Relaxed structures from a DFT study of an adlayer of OH on Al/Rh-terminated RhAl(110)

They can include metastable forms and reference structures, such as a clean host or a free molecule. Learned potentials proposed many of the starting structures, and made any amorphous part.

A slab (Al32H14O14Rh32), relaxed in rev-vdW-DF2 with the first 32 atoms held:
92
Lattice="10.3569 0 0 -3.4523 9.7646 0 0 0 22.5" pbc="T T F"
Rh 0.863 1.221 6
Al 3.452 1.221 6
Rh 6.042 1.221 6
Al 8.631 1.221 6
Al 0 3.662 6
Rh 2.589 3.662 6
Al 5.178 3.662 6
Rh 7.768 3.662 6
Rh -0.863 6.103 6
Al 1.726 6.103 6
Rh 4.315 6.103 6
Al 6.905 6.103 6
Al -1.726 8.544 6
Rh 0.863 8.544 6
Al 3.452 8.544 6
Rh 6.042 8.544 6
Al 0 0 8.114
Rh 2.589 0 8.114
Al 5.178 0 8.114
Rh 7.768 0 8.114
Rh -0.863 2.441 8.114
Al 1.726 2.441 8.114
Rh 4.315 2.441 8.114
Al 6.905 2.441 8.114
Al -1.726 4.882 8.114
Rh 0.863 4.882 8.114
Al 3.452 4.882 8.114
Rh 6.042 4.882 8.114
Rh -2.589 7.324 8.114
Al 0 7.324 8.114
Rh 2.589 7.324 8.114
Al 5.179 7.324 8.114
Rh 0.87 1.186 10.187
Rh 6.029 1.237 10.191
Al 3.423 1.267 10.217
Al 0.011 3.625 10.195
Rh 2.564 3.706 10.192
Al 5.179 3.657 10.186
Rh 7.781 3.667 10.183
Rh -0.856 6.068 10.187
Al 1.696 6.149 10.218
Rh 4.303 6.119 10.191
Al -1.714 8.507 10.195
Al 3.454 8.539 10.186
Rh 6.056 8.549 10.183
Rh 0.84 8.588 10.192
Al 8.611 1.247 10.268
Al 6.885 6.13 10.268
Rh 2.567 0.008 12.112
Rh 7.627 0.026 12.147
Rh 4.17 2.564 12.135
Rh 0.839 4.888 12.114
Rh 5.899 4.907 12.147
Rh 2.447 7.447 12.134
Rh -0.817 2.473 12.204
Rh -2.542 7.356 12.204
Al 8.451 4.79 12.471
Al 6.728 9.673 12.473
Al 5.16 0.175 12.555
Al 3.432 5.056 12.558
Al 7.296 2.076 13.592
Al 5.575 6.962 13.59
O 1.09 0.44 13.779
O 5.462 1.674 13.827
Al 1.879 2.246 13.836
O 7.233 3.952 13.809
O 2.338 4.151 13.842
O -0.641 5.319 13.779
O 3.741 6.56 13.826
Al 0.152 7.121 13.833
O 5.51 8.838 13.81
O 0.618 9.025 13.838
H -0.326 4.51 14.288
H -2.046 9.396 14.287
O 0.215 2.822 14.381
O -1.509 7.704 14.38
H 4.776 1.826 14.541
H 3.059 6.71 14.543
H 6.943 4.539 14.558
H 1.99 4.722 14.575
H 5.217 9.426 14.558
H 0.272 9.589 14.576
H -0.418 2.213 14.825
H -2.145 7.096 14.822
O 8.115 1.441 15.088
O 3.071 1.713 15.12
O 6.394 6.328 15.086
O 1.344 6.584 15.117
H 7.719 1.584 15.963
H 2.945 2.072 16.014
H 5.997 6.472 15.96
H 1.201 6.916 16.018

A slab (Al32H14O14Rh32), relaxed in rev-vdW-DF2 with the first 32 atoms held:
92
Lattice="10.3569 0 0 -3.4523 9.7646 0 0 0 22.5" pbc="T T F"
Rh 0.863 1.221 6
Al 3.452 1.221 6
Rh 6.042 1.221 6
Al 8.631 1.221 6
Al 0 3.662 6
Rh 2.589 3.662 6
Al 5.178 3.662 6
Rh 7.768 3.662 6
Rh -0.863 6.103 6
Al 1.726 6.103 6
Rh 4.315 6.103 6
Al 6.905 6.103 6
Al -1.726 8.544 6
Rh 0.863 8.544 6
Al 3.452 8.544 6
Rh 6.042 8.544 6
Al 0 0 8.114
Rh 2.589 0 8.114
Al 5.178 0 8.114
Rh 7.768 0 8.114
Rh -0.863 2.441 8.114
Al 1.726 2.441 8.114
Rh 4.315 2.441 8.114
Al 6.905 2.441 8.114
Al -1.726 4.882 8.114
Rh 0.863 4.882 8.114
Al 3.452 4.882 8.114
Rh 6.042 4.882 8.114
Rh -2.589 7.324 8.114
Al 0 7.324 8.114
Rh 2.589 7.324 8.114
Al 5.179 7.324 8.114
Rh 0.873 1.237 10.145
Al 3.486 1.224 10.24
Rh 6.052 1.231 10.201
Al 8.672 1.222 10.168
Rh 7.772 3.639 10.192
Rh 2.578 3.658 10.169
Rh -0.866 6.115 10.238
Al 1.732 6.108 10.234
Rh 4.295 6.104 10.187
Al 6.919 6.09 10.195
Rh 6.012 8.535 10.168
Al -1.771 8.556 10.188
Rh 0.839 8.552 10.192
Al 3.407 8.55 10.201
Al -0.029 3.703 10.347
Al 5.136 3.662 10.251
Rh 2.393 0.049 12.094
Rh 7.798 0.012 12.072
Rh 5.918 4.982 12.127
Rh 7.678 7.376 12.116
Rh 9.505 2.277 12.221
Rh 4.204 2.495 12.226
Rh 2.465 7.463 12.165
Rh 0.986 4.972 12.286
Al 1.677 2.471 12.412
Al 6.904 2.586 12.447
Al 5.105 7.376 12.439
Al -0.069 7.351 12.521
Al -1.266 4.499 13.514
O 6.25 8.539 13.59
O 6.81 1.147 13.712
O 7.26 4.021 13.707
Al 3.988 4.945 13.73
O -1.36 6.398 13.716
O 0.134 8.765 13.798
Al 1.812 9.732 13.846
Al 0.496 0.396 13.925
O 4.015 6.823 13.914
O 2.234 4.73 14.158
H 7.645 1.113 14.28
O 4.318 1.467 14.326
O 1.656 1.992 14.273
O 9.391 1.358 14.422
H 2.601 1.717 14.466
H 2.017 3.833 14.503
H 6.655 4.118 14.501
H 3.526 7.485 14.517
H 6.225 8.139 14.488
H -0.6 8.917 14.487
H -1.594 6.787 14.587
H 4.761 2.208 14.797
H 9.549 2.224 14.892
O 4.94 4.209 15.098
O 2.59 8.739 15.134
O -0.818 4.006 15.171
O -2.116 9.143 15.199
H 0.063 4.277 15.471
H 1.954 8.233 15.666
H 4.746 4.47 16.013
H -1.965 9.598 16.044

A slab (Al32H14O14Rh32), relaxed in rev-vdW-DF2 with the first 32 atoms held:
92
Lattice="10.3569 0 0 -3.4523 9.7646 0 0 0 22.5" pbc="T T F"
Rh 0.863 1.221 6
Al 3.452 1.221 6
Rh 6.042 1.221 6
Al 8.631 1.221 6
Al 0 3.662 6
Rh 2.589 3.662 6
Al 5.178 3.662 6
Rh 7.768 3.662 6
Rh -0.863 6.103 6
Al 1.726 6.103 6
Rh 4.315 6.103 6
Al 6.905 6.103 6
Al -1.726 8.544 6
Rh 0.863 8.544 6
Al 3.452 8.544 6
Rh 6.042 8.544 6
Al 0 0 8.114
Rh 2.589 0 8.114
Al 5.178 0 8.114
Rh 7.768 0 8.114
Rh -0.863 2.441 8.114
Al 1.726 2.441 8.114
Rh 4.315 2.441 8.114
Al 6.905 2.441 8.114
Al -1.726 4.882 8.114
Rh 0.863 4.882 8.114
Al 3.452 4.882 8.114
Rh 6.042 4.882 8.114
Rh -2.589 7.324 8.114
Al 0 7.324 8.114
Rh 2.589 7.324 8.114
Al 5.179 7.324 8.114
Rh 0.863 1.202 10.187
Rh 6.026 1.241 10.183
Al 8.607 1.235 10.212
Al 3.422 1.26 10.21
Al 0.004 3.627 10.192
Rh 2.561 3.701 10.184
Al 5.169 3.654 10.195
Rh 7.761 3.679 10.177
Rh -0.851 6.056 10.194
Al 1.691 6.136 10.245
Rh 4.283 6.126 10.204
Al -1.702 8.507 10.186
Al 3.464 8.545 10.19
Rh 6.062 8.544 10.191
Rh 0.864 8.566 10.2
Al 6.884 6.139 10.275
Rh 7.649 0.079 12.132
Rh 9.438 2.437 12.135
Rh 4.135 2.561 12.136
Rh 5.919 4.892 12.139
Rh -0.872 9.76 12.096
Rh 0.863 4.816 12.151
Rh -2.506 7.378 12.204
Rh 2.533 7.416 12.159
Al 5.148 0.209 12.484
Al 8.451 4.768 12.523
Al 6.79 9.704 12.461
Al 3.466 5.045 12.555
Al 7.217 2.089 13.63
Al 5.724 7.04 13.59
O 1.067 0.774 13.766
O 7.165 3.959 13.83
O -0.628 5.184 13.826
O 3.915 6.603 13.802
Al 0.32 6.835 13.81
O 1.233 8.593 13.76
O 5.622 8.929 13.829
O 5.404 1.586 13.862
Al 1.845 2.523 14.029
O 2.437 4.302 13.961
O -1.263 7.614 14.212
H -1.145 8.58 14.274
H -0.279 4.341 14.362
H 4.651 1.726 14.531
H 1.05 0.338 14.646
H 6.872 4.595 14.552
H 2.053 4.983 14.609
H 1.736 8.673 14.598
H 5.276 9.52 14.555
H 3.433 6.651 14.659
O 0.331 3.094 14.883
H -0.412 2.47 15.038
O 8.104 1.478 15.092
O 6.41 6.321 15.084
O 3.072 1.863 15.191
O 1.409 6.397 15.217
H 7.311 6.664 15.241
H 7.74 1.619 15.981
H 3.186 2.428 15.973
H 0.968 6.132 16.04

A slab (Al32H16O16Rh32), relaxed in rev-vdW-DF2 with the first 32 atoms held:
96
Lattice="10.3569 0 0 -3.4523 9.7646 0 0 0 22.5" pbc="T T F"
Rh 0.863 1.221 6
Al 3.452 1.221 6
Rh 6.042 1.221 6
Al 8.631 1.221 6
Al 0 3.662 6
Rh 2.589 3.662 6
Al 5.178 3.662 6
Rh 7.768 3.662 6
Rh -0.863 6.103 6
Al 1.726 6.103 6
Rh 4.315 6.103 6
Al 6.905 6.103 6
Al -1.726 8.544 6
Rh 0.863 8.544 6
Al 3.452 8.544 6
Rh 6.042 8.544 6
Al 0 0 8.114
Rh 2.589 0 8.114
Al 5.178 0 8.114
Rh 7.768 0 8.114
Rh -0.863 2.441 8.114
Al 1.726 2.441 8.114
Rh 4.315 2.441 8.114
Al 6.905 2.441 8.114
Al -1.726 4.882 8.114
Rh 0.863 4.882 8.114
Al 3.452 4.882 8.114
Rh 6.042 4.882 8.114
Rh -2.589 7.324 8.114
Al 0 7.324 8.114
Rh 2.589 7.324 8.114
Al 5.179 7.324 8.114
Rh 0.847 1.21 10.186
Al 3.449 1.202 10.207
Al 8.633 1.158 10.248
Rh 6.024 1.251 10.175
Al -0.006 3.657 10.188
Rh 2.606 3.654 10.168
Al 5.158 3.686 10.184
Rh 7.753 3.659 10.186
Rh -0.866 6.124 10.233
Al 1.762 6.094 10.175
Rh 4.317 6.138 10.168
Rh 0.877 8.517 10.207
Rh 6.063 8.501 10.184
Al -1.704 8.567 10.206
Al 3.438 8.572 10.193
Al 6.935 6.06 10.313
Rh -0.808 2.393 12.133
Rh 4.298 2.443 12.086
Rh 0.99 4.782 12.065
Rh 2.629 7.288 12.1
Rh -0.742 9.732 12.122
Rh 5.905 4.822 12.226
Rh -2.542 7.455 12.211
Rh 4.213 9.732 12.194
Al 6.943 2.442 12.419
Al 5.28 7.353 12.386
Al 0.013 7.135 12.784
Al 8.091 5.064 13.406
Al 1.279 2.712 13.499
Al 9.969 0.449 13.57
O -0.438 5.38 13.66
O 5.737 1.798 13.774
O 8.115 3.22 13.789
O 4.2 6.863 13.824
O 6.38 8.383 13.76
O 1.45 0.887 13.925
O 3.042 3.222 13.871
O -1.283 7.784 13.946
O 1.365 7.837 13.899
Al 3.577 5.103 13.98
Al 1.777 9.726 13.967
H 3.907 7.684 14.347
H 5.541 2.544 14.403
H -0.039 4.757 14.361
H 2.181 0.578 14.536
O 5.19 4.44 14.471
H 1.718 7.128 14.546
O 3.432 9.266 14.533
H 3.398 2.712 14.635
H 8.403 2.662 14.556
H -1.618 7.143 14.618
H 6.642 7.864 14.553
H 7.526 0.149 14.909
H 5.864 5.032 14.885
O 7.535 5.771 15.026
O 3.913 0.404 15.118
O 9.178 1.032 15.136
O 0.645 3.446 15.068
O 2.364 5.671 15.155
H 0.001 2.858 15.503
H 1.743 4.987 15.478
H 0.198 9.401 15.655
H 7.879 5.365 15.839
H 9.45 0.663 15.992

A slab (Al32H16O16Rh32), relaxed in rev-vdW-DF2 with the first 32 atoms held:
96
Lattice="10.3569 0 0 -3.4523 9.7646 0 0 0 22.5" pbc="T T F"
Rh 0.863 1.221 6
Al 3.452 1.221 6
Rh 6.042 1.221 6
Al 8.631 1.221 6
Al 0 3.662 6
Rh 2.589 3.662 6
Al 5.178 3.662 6
Rh 7.768 3.662 6
Rh -0.863 6.103 6
Al 1.726 6.103 6
Rh 4.315 6.103 6
Al 6.905 6.103 6
Al -1.726 8.544 6
Rh 0.863 8.544 6
Al 3.452 8.544 6
Rh 6.042 8.544 6
Al 0 0 8.114
Rh 2.589 0 8.114
Al 5.178 0 8.114
Rh 7.768 0 8.114
Rh -0.863 2.441 8.114
Al 1.726 2.441 8.114
Rh 4.315 2.441 8.114
Al 6.905 2.441 8.114
Al -1.726 4.882 8.114
Rh 0.863 4.882 8.114
Al 3.452 4.882 8.114
Rh 6.042 4.882 8.114
Rh -2.589 7.324 8.114
Al 0 7.324 8.114
Rh 2.589 7.324 8.114
Al 5.179 7.324 8.114
Rh 0.846 1.21 10.186
Al 3.448 1.202 10.208
Al 8.633 1.157 10.248
Rh 6.024 1.251 10.175
Al -0.006 3.657 10.187
Rh 2.606 3.654 10.168
Al 5.159 3.685 10.183
Rh 7.754 3.659 10.186
Rh -0.867 6.124 10.233
Al 1.761 6.094 10.175
Rh 4.317 6.138 10.168
Rh 0.877 8.517 10.207
Rh 6.062 8.501 10.183
Al -1.704 8.567 10.205
Al 3.438 8.571 10.192
Al 6.934 6.06 10.312
Rh -0.807 2.394 12.132
Rh 4.298 2.442 12.086
Rh 0.991 4.781 12.065
Rh 2.629 7.286 12.1
Rh -0.742 9.731 12.123
Rh 5.904 4.822 12.225
Rh -2.543 7.454 12.209
Rh 4.212 9.732 12.194
Al 6.945 2.442 12.417
Al 5.28 7.353 12.384
Al 0.014 7.135 12.782
Al 8.091 5.066 13.406
Al 1.28 2.711 13.499
Al 9.968 0.449 13.567
O -0.438 5.381 13.658
O 5.74 1.801 13.774
O 8.117 3.221 13.788
O 4.201 6.864 13.823
O 6.381 8.383 13.758
O 1.449 0.886 13.928
O 3.042 3.222 13.872
O -1.283 7.785 13.942
O 1.366 7.84 13.897
Al 3.576 5.103 13.979
Al 1.775 9.73 13.967
H 3.907 7.685 14.344
H 5.544 2.547 14.402
H -0.039 4.76 14.36
H 2.178 0.575 14.54
O 5.19 4.441 14.47
H 1.719 7.133 14.545
O 3.431 9.268 14.529
H 3.399 2.713 14.637
H 8.404 2.662 14.553
H -1.616 7.147 14.617
H 6.639 7.863 14.552
H 7.525 0.152 14.902
H 5.864 5.034 14.884
O 7.535 5.774 15.026
O 3.921 0.409 15.127
O 9.175 1.032 15.132
O 0.646 3.447 15.067
O 2.365 5.671 15.155
H 0.001 2.86 15.503
H 1.745 4.987 15.479
H 0.21 9.412 15.673
H 7.879 5.369 15.84
H 9.443 0.663 15.991

A slab (Al32H16O16Rh32), relaxed in rev-vdW-DF2 with the first 32 atoms held:
96
Lattice="10.3569 0 0 -3.4523 9.7646 0 0 0 22.5" pbc="T T F"
Rh 0.863 1.221 6
Al 3.452 1.221 6
Rh 6.042 1.221 6
Al 8.631 1.221 6
Al 0 3.662 6
Rh 2.589 3.662 6
Al 5.178 3.662 6
Rh 7.768 3.662 6
Rh -0.863 6.103 6
Al 1.726 6.103 6
Rh 4.315 6.103 6
Al 6.905 6.103 6
Al -1.726 8.544 6
Rh 0.863 8.544 6
Al 3.452 8.544 6
Rh 6.042 8.544 6
Al 0 0 8.114
Rh 2.589 0 8.114
Al 5.178 0 8.114
Rh 7.768 0 8.114
Rh -0.863 2.441 8.114
Al 1.726 2.441 8.114
Rh 4.315 2.441 8.114
Al 6.905 2.441 8.114
Al -1.726 4.882 8.114
Rh 0.863 4.882 8.114
Al 3.452 4.882 8.114
Rh 6.042 4.882 8.114
Rh -2.589 7.324 8.114
Al 0 7.324 8.114
Rh 2.589 7.324 8.114
Al 5.179 7.324 8.114
Rh 0.849 1.216 10.176
Al 3.474 1.227 10.207
Rh 6.042 1.237 10.176
Al 8.631 1.199 10.206
Al 0.001 3.64 10.206
Rh 2.575 3.657 10.176
Al 5.2 3.668 10.207
Rh 7.768 3.678 10.176
Rh -0.863 6.119 10.176
Al 1.727 6.081 10.206
Rh 4.301 6.098 10.176
Al 6.926 6.11 10.207
Al 3.453 8.522 10.206
Rh 6.027 8.539 10.176
Al -1.704 8.551 10.207
Rh 0.863 8.56 10.176
Rh -0.817 2.364 12.124
Rh 4.396 2.425 12.125
Rh 0.908 4.806 12.124
Rh 6.122 4.866 12.125
Rh 2.635 7.246 12.124
Rh -2.509 7.307 12.125
Rh -0.783 9.749 12.125
Rh 4.361 9.687 12.124
Al 5.026 0.438 13.482
Al 1.262 2.438 13.479
Al 6.752 2.879 13.479
Al 2.988 4.881 13.48
Al -1.878 5.32 13.482
Al 4.714 7.321 13.479
Al -0.153 7.761 13.48
Al 6.44 9.763 13.48
O 6.8 1.047 13.84
O 8.526 3.488 13.841
O -0.106 5.929 13.841
O 1.621 8.371 13.841
O 1.285 0.552 13.861
O 3.011 2.995 13.86
O 4.737 5.435 13.861
O 6.463 7.877 13.861
H 7.572 0.782 14.501
H 3.505 2.335 14.512
H -1.057 3.222 14.5
H 5.232 4.773 14.511
H 0.668 5.664 14.501
H 6.957 7.217 14.512
H 2.395 8.105 14.5
H -1.673 9.655 14.512
O 9.001 0.464 15.024
O 4.296 1.117 15.026
O 0.37 2.907 15.024
O 6.02 3.557 15.024
O 2.097 5.347 15.025
O 7.747 5.998 15.026
O 3.822 7.789 15.023
O -0.886 8.441 15.025
H 3.77 0.464 15.531
H 5.491 2.905 15.526
H 7.221 5.346 15.53
H -1.415 7.789 15.526
H 0.129 2.135 15.572
H 1.855 4.574 15.572
H 3.582 7.016 15.571
H 5.306 9.456 15.572
